Relaxed structures from a DFT study of the reaction N2* → 2 N* on Mo(110) precovered with 7.1 NH per nm²

They can include metastable forms and reference structures, such as a clean host or a free molecule. Learned potentials proposed many of the starting structures, and made any amorphous part.

A slab (H8Mo64N8), relaxed in rev-vdW-DF2 with the first 32 atoms held:
80
Lattice="10.9074 0 0 -3.6358 10.2836 0 0 0 22.5" pbc="T T F"
Mo 0 0 6
Mo 2.727 0 6
Mo 5.454 0 6
Mo 8.181 0 6
Mo -0.909 2.571 6
Mo 1.818 2.571 6
Mo 4.545 2.571 6
Mo 7.272 2.571 6
Mo -1.818 5.142 6
Mo 0.909 5.142 6
Mo 3.636 5.142 6
Mo 6.363 5.142 6
Mo -2.727 7.713 6
Mo 0 7.713 6
Mo 2.727 7.713 6
Mo 5.454 7.713 6
Mo 0.909 1.285 8.226
Mo 3.636 1.285 8.226
Mo 6.363 1.285 8.226
Mo 9.089 1.285 8.226
Mo 0 3.856 8.226
Mo 2.727 3.856 8.226
Mo 5.454 3.856 8.226
Mo 8.181 3.856 8.226
Mo -0.909 6.427 8.226
Mo 1.818 6.427 8.226
Mo 4.545 6.427 8.226
Mo 7.272 6.427 8.226
Mo -1.818 8.998 8.226
Mo 0.909 8.998 8.226
Mo 3.636 8.998 8.226
Mo 6.363 8.998 8.226
Mo 0 0.042 10.446
Mo 4.535 2.525 10.43
Mo -0.892 2.635 10.442
Mo 1.819 2.612 10.441
Mo 3.668 5.099 10.402
Mo 6.32 5.148 10.431
Mo 4.553 10.254 10.447
Mo 2.729 0.017 10.47
Mo 7.272 2.567 10.495
Mo 0.925 5.149 10.463
Mo 9.05 5.194 10.477
Mo -0.013 7.723 10.509
Mo 2.735 7.664 10.47
Mo 5.439 7.706 10.47
Mo 8.157 7.763 10.482
Mo 1.843 10.252 10.461
Mo 3.706 1.128 12.586
Mo 6.427 1.113 12.615
Mo 5.343 3.611 12.638
Mo 7.999 4.057 12.639
Mo 1.927 6.316 12.598
Mo 0.968 1.319 12.716
Mo 9.119 1.657 12.656
Mo 2.69 3.789 12.67
Mo 4.599 6.151 12.691
Mo -0.874 6.454 12.713
Mo 7.235 6.722 12.719
Mo 3.719 8.74 12.689
Mo 0.892 8.94 12.684
Mo 6.285 9.419 12.725
Mo -0.083 3.882 12.755
Mo -1.903 9.058 12.763
N 8.108 0.145 13.731
N 5.467 7.757 13.749
N 6.376 5.055 13.756
N 0.652 7.28 13.91
N 1.356 2.93 13.989
N 9.294 3.211 14.026
N -2.181 7.391 14.01
N -3.142 10.095 14.065
H 8.108 0.14 14.762
H 6.352 5.048 14.785
H 5.457 7.745 14.78
H 0.578 7.333 14.932
H 1.429 2.892 15.012
H -2.184 7.46 15.035
H 9.289 3.186 15.053
H -3.143 10.079 15.092
